Relaxed structures: amorphous Al0.6Si0.4N1.13 on 4H-SiC

The learned potential PET-MAD made the insulator by melting and quenching. DFT then relaxed each cell, the stacks only partly.

A periodic stack with two interfaces, and hydrogen caps where the channel is cut (Al36C120H24N76Si144), relaxed in r2SCAN:
400
Lattice="9.2284 5.328 0 -9.2284 5.328 0 0 0 45.1127" pbc="T T T"
Si -1.541 2.614 0.011
Si -4.608 2.684 0.016
Si -0.057 5.274 0.042
Si -1.569 7.982 0.318
C -4.638 4.446 0.639
C 1.51 4.41 0.591
C 4.545 4.436 0.604
C 7.641 4.444 0.584
C -6.183 7.071 0.603
C -3.117 7.093 0.575
C -0.02 7.082 0.648
C 3.067 7.1 0.609
C 6.134 7.086 0.619
C 1.518 9.731 0.59
C -0.015 1.759 0.654
C -1.572 4.4 0.653
Si 0.003 1.778 2.513
Si 3.066 1.772 2.485
Si -4.62 4.44 2.513
Si -1.544 4.424 2.521
Si 1.541 4.423 2.487
Si 4.593 4.443 2.485
Si 7.679 4.448 2.526
Si -3.09 7.1 2.525
Si 3.081 7.102 2.503
Si 6.147 7.1 2.504
Si 1.543 9.763 2.496
Si 0.004 7.101 2.555
C -1.538 0.888 3.142
C 1.538 0.888 3.142
C -6.152 3.552 3.142
C -3.076 3.552 3.142
C 0 3.552 3.142
C 3.076 3.552 3.142
C 6.152 3.552 3.142
C -4.614 6.216 3.142
C -1.538 6.216 3.142
C 1.538 6.216 3.142
C 4.614 6.216 3.142
C 0 8.88 3.142
Si -1.538 0.888 5.036
Si 1.538 0.888 5.036
Si -6.152 3.552 5.036
Si -3.076 3.552 5.036
Si 0 3.552 5.036
Si 3.076 3.552 5.036
Si 6.152 3.552 5.036
Si -4.614 6.216 5.036
Si -1.538 6.216 5.036
Si 1.538 6.216 5.036
Si 4.614 6.216 5.036
Si 0 8.88 5.036
C -3.076 1.776 5.666
C 0 1.776 5.666
C 3.076 1.776 5.666
C -7.69 4.44 5.666
C -4.614 4.44 5.666
C -1.538 4.44 5.666
C 1.538 4.44 5.666
C 4.614 4.44 5.666
C 7.69 4.44 5.666
C -3.076 7.104 5.666
C 0 7.104 5.666
C 3.076 7.104 5.666
Si -3.076 1.776 7.554
Si 0 1.776 7.554
Si 3.076 1.776 7.554
Si -7.69 4.44 7.554
Si -4.614 4.44 7.554
Si -1.538 4.44 7.554
Si 1.538 4.44 7.554
Si 4.614 4.44 7.554
Si 7.69 4.44 7.554
Si -3.076 7.104 7.554
Si 0 7.104 7.554
Si 3.076 7.104 7.554
C 0 0 8.178
C -4.614 2.664 8.178
C -1.538 2.664 8.178
C 1.538 2.664 8.178
C 4.614 2.664 8.178
C -6.152 5.328 8.178
C -3.076 5.328 8.178
C 0 5.328 8.178
C 3.076 5.328 8.178
C 6.152 5.328 8.178
C -1.538 7.992 8.178
C 1.538 7.992 8.178
Si 0 0 10.071
Si -4.614 2.664 10.071
Si -1.538 2.664 10.071
Si 1.538 2.664 10.071
Si 4.614 2.664 10.071
Si -6.152 5.328 10.071
Si -3.076 5.328 10.071
Si 0 5.328 10.071
Si 3.076 5.328 10.071
Si 6.152 5.328 10.071
Si -1.538 7.992 10.071
Si 1.538 7.992 10.071
C -3.076 1.776 10.702
C 0 1.776 10.702
C 3.076 1.776 10.702
C -7.69 4.44 10.702
C -4.614 4.44 10.702
C -1.538 4.44 10.702
C 1.538 4.44 10.702
C 4.614 4.44 10.702
C 7.69 4.44 10.702
C -3.076 7.104 10.702
C 0 7.104 10.702
C 3.076 7.104 10.702
H -3.076 1.776 11.772
H 0 1.776 11.772
H 3.076 1.776 11.772
H -7.69 4.44 11.772
H -4.614 4.44 11.772
H -1.538 4.44 11.772
H 1.538 4.44 11.772
H 4.614 4.44 11.772
H 7.69 4.44 11.772
H -3.076 7.104 11.772
H 0 7.104 11.772
H 3.076 7.104 11.772
H -3.076 1.776 15.632
H 0 1.776 15.632
H 3.076 1.776 15.632
H -7.69 4.44 15.632
H -4.614 4.44 15.632
H -1.538 4.44 15.632
H 1.538 4.44 15.632
H 4.614 4.44 15.632
H 7.69 4.44 15.632
H -3.076 7.104 15.632
H 0 7.104 15.632
H 3.076 7.104 15.632
C -3.076 1.776 16.702
C 0 1.776 16.702
C 3.076 1.776 16.702
C -7.69 4.44 16.702
C -4.614 4.44 16.702
C -1.538 4.44 16.702
C 1.538 4.44 16.702
C 4.614 4.44 16.702
C 7.69 4.44 16.702
C -3.076 7.104 16.702
C 0 7.104 16.702
C 3.076 7.104 16.702
Si 0 0 17.333
Si -4.614 2.664 17.333
Si -1.538 2.664 17.333
Si 1.538 2.664 17.333
Si 4.614 2.664 17.333
Si -6.152 5.328 17.333
Si -3.076 5.328 17.333
Si 0 5.328 17.333
Si 3.076 5.328 17.333
Si 6.152 5.328 17.333
Si -1.538 7.992 17.333
Si 1.538 7.992 17.333
C 0 0 19.227
C -4.614 2.664 19.227
C -1.538 2.664 19.227
C 1.538 2.664 19.227
C 4.614 2.664 19.227
C -6.152 5.328 19.227
C -3.076 5.328 19.227
C 0 5.328 19.227
C 3.076 5.328 19.227
C 6.152 5.328 19.227
C -1.538 7.992 19.227
C 1.538 7.992 19.227
Si -3.076 1.776 19.85
Si 0 1.776 19.85
Si 3.076 1.776 19.85
Si -7.69 4.44 19.85
Si -4.614 4.44 19.85
Si -1.538 4.44 19.85
Si 1.538 4.44 19.85
Si 4.614 4.44 19.85
Si 7.69 4.44 19.85
Si -3.076 7.104 19.85
Si 0 7.104 19.85
Si 3.076 7.104 19.85
C -3.076 1.776 21.738
C 0 1.776 21.738
C 3.076 1.776 21.738
C -7.69 4.44 21.738
C -4.614 4.44 21.738
C -1.538 4.44 21.738
C 1.538 4.44 21.738
C 4.614 4.44 21.738
C 7.69 4.44 21.738
C -3.076 7.104 21.738
C 0 7.104 21.738
C 3.076 7.104 21.738
Si -1.538 0.888 22.369
Si 1.538 0.888 22.369
Si -6.152 3.552 22.369
Si -3.076 3.552 22.369
Si 0 3.552 22.369
Si 3.076 3.552 22.369
Si 6.152 3.552 22.369
Si -4.614 6.216 22.369
Si -1.538 6.216 22.369
Si 1.538 6.216 22.369
Si 4.614 6.216 22.369
Si 0 8.88 22.369
C -1.538 0.888 24.262
C 1.538 0.888 24.262
C -6.152 3.552 24.262
C -3.076 3.552 24.262
C 0 3.552 24.262
C 3.076 3.552 24.262
C 6.152 3.552 24.262
C -4.614 6.216 24.262
C -1.538 6.216 24.262
C 1.538 6.216 24.262
C 4.614 6.216 24.262
C 0 8.88 24.262
Si -3.066 1.781 24.866
Si 0.01 1.763 24.873
Si -1.537 4.447 24.899
Si 4.615 4.44 24.899
Si 7.686 4.441 24.886
Si -4.615 4.456 24.901
Si 1.541 4.454 24.894
Si -6.142 7.101 24.883
Si -3.067 7.102 24.91
Si -0.001 7.11 24.939
Si 3.076 7.105 24.885
Si 1.549 9.755 24.904
C 0.06 1.73 26.739
C -3.031 1.815 26.752
C -1.529 4.445 26.79
C -4.606 4.49 26.813
C 1.551 4.482 26.775
C 4.631 4.456 26.817
C 7.68 4.461 26.756
C -6.112 7.117 26.755
C -3.038 7.109 26.793
C 3.115 7.115 26.774
C 1.587 9.724 26.805
C 0.003 7.122 26.875
Si -4.573 2.71 27.307
Si -1.425 2.664 27.321
Si 1.58 2.685 27.326
Si -6.178 5.369 27.438
Si 3.091 5.353 27.423
Si 6.17 5.378 27.373
Si -4.57 7.984 27.417
Si 0.032 10.559 27.396
Si -0.021 5.316 27.479
Si -3.043 5.358 27.497
Si 1.574 7.939 27.509
Si -1.552 8.046 27.505
N 1.61 2.684 29.001
N -1.309 2.548 29.072
N -4.454 2.723 29.098
N 0.012 10.095 29.053
N -0.059 5.223 29.198
N -6.283 5.41 29.246
N -3.104 5.413 29.237
N 3.145 5.505 29.247
N 6.207 5.555 29.172
N -4.6 7.998 29.157
N -1.816 8.26 29.2
N 1.802 7.608 29.271
Si -2.859 1.969 29.706
Si 7.642 4.513 29.854
Al -4.64 4.674 29.912
Si 1.21 6.014 29.917
Si 3.439 7.17 29.87
Al 3.039 2.057 29.965
Si 0.285 2.348 29.954
Al 4.419 4.333 30.01
Al -2.998 7.164 30.037
Si -7.825 4.891 30.166
Al -1.344 4.214 30.607
N 0.708 0.961 30.806
N -2.668 2.707 31.193
N 3.442 3.398 31.371
N 7.324 4.912 31.446
N 0.21 3.225 31.45
N 3.755 7.234 31.516
N 2.054 9.449 31.535
N 1.279 5.817 31.617
N -4.575 5.062 31.759
N -1.613 5.522 31.814
N -3.205 7.619 31.94
Al 1.796 4.077 32.144
Al -4.167 3.227 32.287
Al 1.837 7.691 32.298
Si 0.453 1.613 32.384
N -0.041 7.857 32.41
Si -3.12 5.929 32.538
Al 6.94 6.549 32.477
Si -6.344 5.142 32.641
Si -0.252 6.207 32.63
Al -1.555 8.829 32.613
Si 4.629 3.123 32.718
N 2.003 1.285 32.98
Al 4.18 6.279 33.228
N 5.012 4.658 33.364
N -0.751 1.284 33.469
N 5.616 7.401 33.544
N 1.962 3.91 33.954
N 2.607 6.958 33.987
N -5.053 7.4 33.958
N -5.861 4.387 34.066
N -3.093 5.45 34.126
Si 2.517 2.34 34.313
N -0.103 5.944 34.394
N -1.545 9.133 34.445
Al 1.754 5.48 34.928
Al -4.744 5.799 34.854
Al 5.958 4.385 35.004
Al 8.195 5.551 34.957
Si 2.826 8.364 35.04
Al -0.4 7.793 35.219
Al -3.254 2.363 35.311
Al -1.725 5.41 35.328
N 2.219 1.567 35.787
N 6.564 6.04 35.795
N 1.317 8.475 35.88
N 4.258 8.129 36.023
N 5.24 3.481 36.381
N -2.305 3.885 36.4
N -1.556 6.918 36.481
N -0.277 0.212 36.651
N -4.534 5.876 36.728
Si 0.855 1.479 36.822
N 2.724 5.404 36.803
N 0.428 3.114 36.929
Al -3.29 7.275 37.132
Al -4.117 4.133 37.157
Si 4.226 4.416 37.318
Al -5.994 6.809 37.332
Al 0.868 9.524 37.316
Al 3.94 7.03 37.504
Si -1.061 3.587 37.593
Al 7.142 5.928 37.63
Al 1.57 4.235 37.857
N 5.051 5.705 38.156
N -7.525 6.052 38.242
N 3.442 3.168 38.257
Al -1.106 6.738 38.271
N -0.273 5.052 38.478
N -1.597 2.295 38.572
N -4.816 3.208 38.572
N 0.197 8.229 38.681
N -2.911 6.81 38.97
N 7.363 4.873 39.308
N 1.53 3.654 39.815
Si -0.524 9.395 39.776
Al 1.388 1.626 39.872
Al 5.657 5.424 39.872
Si 3.282 3.396 39.976
Si 0.183 4.728 40.147
Al -4.194 6.205 40.101
Si -4.63 3.051 40.215
Al 1.418 7.751 40.216
Si -1.532 2.411 40.255
N -5.957 7.077 40.676
N -3.2 1.889 40.791
N 4.385 4.413 40.76
N 3.169 7.68 40.85
N -1.19 4.021 40.886
N -0.155 1.539 40.985
N -4.335 4.582 41.016
N 0.772 6.139 40.989
N 0.636 9.283 40.959
Al -1.524 4.408 42.622
Al 4.439 4.411 42.571
Al 6.153 7.045 42.65
Al -6.175 7.076 42.566
Al 3.237 7.279 42.589
Al 1.205 9.572 42.612
Si -0.016 1.638 42.683
Si -4.531 4.519 42.693
Si 1.101 6.059 42.651
N 2.815 5.526 43.234
N 1.43 2.394 43.289
N -1.475 2.534 43.346
N -4.548 2.814 43.349
N -6.1 5.205 43.254
N 5.807 5.413 43.342
N 1.499 7.801 43.331
N 0.028 0.058 43.417
N 4.358 2.754 43.354
N -3.091 5.13 43.391
N -0.155 5.329 43.469
Si 1.507 2.613 45.007
Si 4.532 2.679 45.021
Si 2.998 5.336 45.025
Si 6.042 5.316 45.015
Si -6.172 5.304 45.06
Si -3.083 5.289 45.088
Si 9.211 5.328 45.101
Si 1.519 7.947 45.098

A periodic stack with two interfaces, and hydrogen caps where the channel is cut (Al36C120H24N76Si144), relaxed in r2SCAN:
400
Lattice="9.2284 5.328 0 -9.2284 5.328 0 0 0 45.2844" pbc="T T T"
Si -0.009 0.022 0.008
Si 3.11 5.275 0.003
Si 6.118 5.347 0.021
Si 1.532 7.946 0.044
Si -1.523 8.032 0.018
Si 4.552 8.008 0.037
C -1.555 4.442 0.538
C -3.096 1.801 0.616
C 0 1.795 0.646
C 3.071 1.777 0.584
C 4.629 4.394 0.622
C -4.645 4.469 0.599
C 1.521 4.451 0.598
C 7.673 4.478 0.634
C -3.063 7.098 0.591
C 1.511 9.746 0.626
C -0.016 7.104 0.66
C 3.07 7.065 0.658
Si -3.077 1.782 2.511
Si -0.001 1.783 2.521
Si -4.622 4.45 2.496
Si -1.542 4.439 2.48
Si 1.533 4.442 2.501
Si 4.619 4.426 2.511
Si 7.688 4.448 2.518
Si -6.15 7.103 2.492
Si -3.077 7.099 2.495
Si -0.002 7.101 2.527
Si 3.075 7.094 2.528
Si 1.532 9.763 2.512
C -1.538 0.888 3.142
C 1.538 0.888 3.142
C -6.152 3.552 3.142
C -3.076 3.552 3.142
C 0 3.552 3.142
C 3.076 3.552 3.142
C 6.152 3.552 3.142
C -4.614 6.216 3.142
C -1.538 6.216 3.142
C 1.538 6.216 3.142
C 4.614 6.216 3.142
C 0 8.88 3.142
Si -1.538 0.888 5.036
Si 1.538 0.888 5.036
Si -6.152 3.552 5.036
Si -3.076 3.552 5.036
Si 0 3.552 5.036
Si 3.076 3.552 5.036
Si 6.152 3.552 5.036
Si -4.614 6.216 5.036
Si -1.538 6.216 5.036
Si 1.538 6.216 5.036
Si 4.614 6.216 5.036
Si 0 8.88 5.036
C -3.076 1.776 5.666
C 0 1.776 5.666
C 3.076 1.776 5.666
C -7.69 4.44 5.666
C -4.614 4.44 5.666
C -1.538 4.44 5.666
C 1.538 4.44 5.666
C 4.614 4.44 5.666
C 7.69 4.44 5.666
C -3.076 7.104 5.666
C 0 7.104 5.666
C 3.076 7.104 5.666
Si -3.076 1.776 7.554
Si 0 1.776 7.554
Si 3.076 1.776 7.554
Si -7.69 4.44 7.554
Si -4.614 4.44 7.554
Si -1.538 4.44 7.554
Si 1.538 4.44 7.554
Si 4.614 4.44 7.554
Si 7.69 4.44 7.554
Si -3.076 7.104 7.554
Si 0 7.104 7.554
Si 3.076 7.104 7.554
C 0 0 8.178
C -4.614 2.664 8.178
C -1.538 2.664 8.178
C 1.538 2.664 8.178
C 4.614 2.664 8.178
C -6.152 5.328 8.178
C -3.076 5.328 8.178
C 0 5.328 8.178
C 3.076 5.328 8.178
C 6.152 5.328 8.178
C -1.538 7.992 8.178
C 1.538 7.992 8.178
Si 0 0 10.071
Si -4.614 2.664 10.071
Si -1.538 2.664 10.071
Si 1.538 2.664 10.071
Si 4.614 2.664 10.071
Si -6.152 5.328 10.071
Si -3.076 5.328 10.071
Si 0 5.328 10.071
Si 3.076 5.328 10.071
Si 6.152 5.328 10.071
Si -1.538 7.992 10.071
Si 1.538 7.992 10.071
C -3.076 1.776 10.702
C 0 1.776 10.702
C 3.076 1.776 10.702
C -7.69 4.44 10.702
C -4.614 4.44 10.702
C -1.538 4.44 10.702
C 1.538 4.44 10.702
C 4.614 4.44 10.702
C 7.69 4.44 10.702
C -3.076 7.104 10.702
C 0 7.104 10.702
C 3.076 7.104 10.702
H -3.076 1.776 11.772
H 0 1.776 11.772
H 3.076 1.776 11.772
H -7.69 4.44 11.772
H -4.614 4.44 11.772
H -1.538 4.44 11.772
H 1.538 4.44 11.772
H 4.614 4.44 11.772
H 7.69 4.44 11.772
H -3.076 7.104 11.772
H 0 7.104 11.772
H 3.076 7.104 11.772
H -3.076 1.776 15.632
H 0 1.776 15.632
H 3.076 1.776 15.632
H -7.69 4.44 15.632
H -4.614 4.44 15.632
H -1.538 4.44 15.632
H 1.538 4.44 15.632
H 4.614 4.44 15.632
H 7.69 4.44 15.632
H -3.076 7.104 15.632
H 0 7.104 15.632
H 3.076 7.104 15.632
C -3.076 1.776 16.702
C 0 1.776 16.702
C 3.076 1.776 16.702
C -7.69 4.44 16.702
C -4.614 4.44 16.702
C -1.538 4.44 16.702
C 1.538 4.44 16.702
C 4.614 4.44 16.702
C 7.69 4.44 16.702
C -3.076 7.104 16.702
C 0 7.104 16.702
C 3.076 7.104 16.702
Si 0 0 17.333
Si -4.614 2.664 17.333
Si -1.538 2.664 17.333
Si 1.538 2.664 17.333
Si 4.614 2.664 17.333
Si -6.152 5.328 17.333
Si -3.076 5.328 17.333
Si 0 5.328 17.333
Si 3.076 5.328 17.333
Si 6.152 5.328 17.333
Si -1.538 7.992 17.333
Si 1.538 7.992 17.333
C 0 0 19.227
C -4.614 2.664 19.227
C -1.538 2.664 19.227
C 1.538 2.664 19.227
C 4.614 2.664 19.227
C -6.152 5.328 19.227
C -3.076 5.328 19.227
C 0 5.328 19.227
C 3.076 5.328 19.227
C 6.152 5.328 19.227
C -1.538 7.992 19.227
C 1.538 7.992 19.227
Si -3.076 1.776 19.85
Si 0 1.776 19.85
Si 3.076 1.776 19.85
Si -7.69 4.44 19.85
Si -4.614 4.44 19.85
Si -1.538 4.44 19.85
Si 1.538 4.44 19.85
Si 4.614 4.44 19.85
Si 7.69 4.44 19.85
Si -3.076 7.104 19.85
Si 0 7.104 19.85
Si 3.076 7.104 19.85
C -3.076 1.776 21.738
C 0 1.776 21.738
C 3.076 1.776 21.738
C -7.69 4.44 21.738
C -4.614 4.44 21.738
C -1.538 4.44 21.738
C 1.538 4.44 21.738
C 4.614 4.44 21.738
C 7.69 4.44 21.738
C -3.076 7.104 21.738
C 0 7.104 21.738
C 3.076 7.104 21.738
Si -1.538 0.888 22.369
Si 1.538 0.888 22.369
Si -6.152 3.552 22.369
Si -3.076 3.552 22.369
Si 0 3.552 22.369
Si 3.076 3.552 22.369
Si 6.152 3.552 22.369
Si -4.614 6.216 22.369
Si -1.538 6.216 22.369
Si 1.538 6.216 22.369
Si 4.614 6.216 22.369
Si 0 8.88 22.369
C -1.538 0.888 24.262
C 1.538 0.888 24.262
C -6.152 3.552 24.262
C -3.076 3.552 24.262
C 0 3.552 24.262
C 3.076 3.552 24.262
C 6.152 3.552 24.262
C -4.614 6.216 24.262
C -1.538 6.216 24.262
C 1.538 6.216 24.262
C 4.614 6.216 24.262
C 0 8.88 24.262
Si -3.075 1.775 24.878
Si -0.005 1.781 24.867
Si -4.613 4.437 24.878
Si -1.537 4.441 24.91
Si 1.536 4.44 24.873
Si 4.622 4.439 24.897
Si 7.686 4.438 24.918
Si -6.148 7.104 24.89
Si -3.071 7.106 24.875
Si 0.01 7.104 24.923
Si 3.075 7.1 24.929
Si 1.541 9.752 24.901
C -3.068 1.779 26.742
C -0.003 1.785 26.731
C 1.542 4.429 26.732
C -3.057 7.104 26.737
C -4.606 4.435 26.755
C -1.533 4.442 26.83
C 4.638 4.434 26.785
C -6.136 7.101 26.821
C 0.034 7.097 26.838
C 1.554 9.734 26.801
C -1.538 9.766 26.837
C 3.096 7.083 26.873
Si 1.52 2.673 27.333
Si 0.018 0.011 27.381
Si -1.548 2.65 27.397
Si -4.575 2.666 27.402
Si -6.138 5.297 27.38
Si 3.076 5.269 27.442
Si -3.078 5.35 27.403
Si -4.553 7.994 27.392
Si -1.532 7.966 27.44
Si 0.035 5.296 27.455
Si 6.149 5.364 27.456
Si 1.573 7.969 27.55
N 0.193 0.204 29.056
N -1.544 2.417 29.141
N 1.443 2.679 29.142
N -4.334 2.86 29.134
N 3.02 4.967 29.127
N -3.297 5.486 29.121
N -1.597 7.717 29.145
N -6.073 5.263 29.185
N 0.244 5.274 29.176
N 5.928 5.568 29.171
N -4.469 7.962 29.191
N 1.467 8.06 29.354
Si -0.05 1.745 29.717
Si -4.527 4.463 29.746
Al -6.113 7.12 29.743
Si -3.075 1.824 29.782
Si 1.568 4.391 29.815
Al -0.055 6.976 29.81
Al -7.783 4.545 29.866
Al 4.633 4.46 29.867
Si -2.998 7.06 29.853
Al 1.878 7.961 31.343
N 0.04 1.71 31.364
N -4.496 4.458 31.428
N 1.697 4.27 31.54
N 3.104 1.818 31.575
N -3.14 1.911 31.602
N -2.922 6.981 31.552
N 4.478 4.374 31.657
N 0.22 7.001 31.673
N 1.478 9.701 31.73
Al 1.494 0.901 32.247
Al -4.522 6.178 32.184
Al -1.384 2.047 32.32
Si 3.152 3.481 32.273
Si -4.244 3.152 32.439
Al 0.845 5.501 32.504
Al 4.986 5.808 32.552
Al -1.443 7.327 32.602
N 3.592 7.332 32.558
Al 0.689 9.578 33.776
N 0.766 0.699 33.895
N -1.41 2.842 33.915
N -4.967 5.917 33.879
N 3.273 3.298 33.958
N 1.664 6.007 34.033
Si 2.56 7.364 33.959
N -3.791 3.512 34.111
N -1.207 5.728 34.125
N -1.073 8.724 34.053
N 5.869 5.587 34.19
Si -2.168 4.286 34.59
N 2.259 8.832 34.608
Si -4.985 7.36 34.693
Al 0.029 1.981 34.843
Si 6.576 4.131 34.776
N -3.359 7.914 34.777
Al -5.374 4.515 34.921
Al -2.746 1.864 35.022
Al 0.476 5.353 35.229
Al -1.711 7.218 35.186
N 0.721 3.567 35.508
Al 2.526 3.426 35.651
N -5.858 7.232 36.192
N -1.094 1.633 36.271
N -2.105 4.33 36.41
Al 4.68 5.465 36.396
N 6.327 4.489 36.644
N 5.408 7.106 36.585
N -4.97 4.732 36.706
N 3.156 4.704 36.82
Al -0.453 3.292 36.939
N 0.723 5.982 36.894
N -1.459 7.453 36.977
Al -3.761 3.498 37.203
Si -5.357 6.223 37.447
Al 6.969 6.218 37.401
Si -2.683 8.422 37.721
Si 1.813 5.002 37.783
Si -0.05 7.047 37.918
Al -2.437 5.599 38.055
N -3.859 7.088 38.261
N 0.757 3.585 38.423
Al -7.987 4.659 38.566
N 0.991 8.198 38.731
N -6.486 5.804 38.761
N -3.208 3.997 38.951
N -0.099 0.371 39.077
N 2.086 5.846 39.25
N -0.952 6.072 39.154
N 6.685 6.544 39.176
N -2.118 8.963 39.248
Al 0.541 1.998 39.752
Si 7.634 5.228 39.801
Al 0.133 4.663 39.887
Si -2.413 2.717 39.995
Al -4.169 7.754 40.104
Si 1.835 7.534 40.223
Al -1.304 7.536 40.314
Al -4.489 4.094 40.359
Si -6.416 5.649 40.492
N -0.806 3.128 40.631
Si 2.802 5.005 40.561
N 3.913 3.741 40.842
N -6.413 3.828 40.785
N -4.775 5.959 41
N 1.583 1.225 41.214
N -3.543 2.822 41.277
N 0.312 7.449 41.262
N 1.342 4.495 41.395
N 3.045 6.57 41.383
N -2.811 7.527 41.411
N 7.485 5.161 41.483
Al 0.028 3.652 42.484
Si -3.831 6.535 42.451
Al -2.633 9.076 42.532
Al 3.215 3.426 42.657
Al 1.787 5.888 42.689
Al 4.497 6.408 42.664
Al 2.864 8.871 42.77
Si 1.454 0.963 42.907
Al -3.175 3.485 42.904
Si 7.68 6.123 42.879
Si -0.064 7.37 42.938
N -1.547 2.587 43.427
N -3.202 5.276 43.431
N -4.507 7.87 43.429
N 1.548 2.643 43.493
N -6.492 5.283 43.499
N 6.153 5.443 43.538
N 0.042 5.529 43.468
N -0.026 0.289 43.561
N 3.247 5.145 43.563
N 1.529 7.771 43.578
N 4.444 8.053 43.59
N -1.384 8.154 43.605
Si -6.214 5.325 45.227
Si -3.105 5.346 45.186
Si -0.015 5.366 45.229
Si -4.589 7.945 45.207
Si -1.529 2.649 45.254
Si 1.531 2.681 45.275
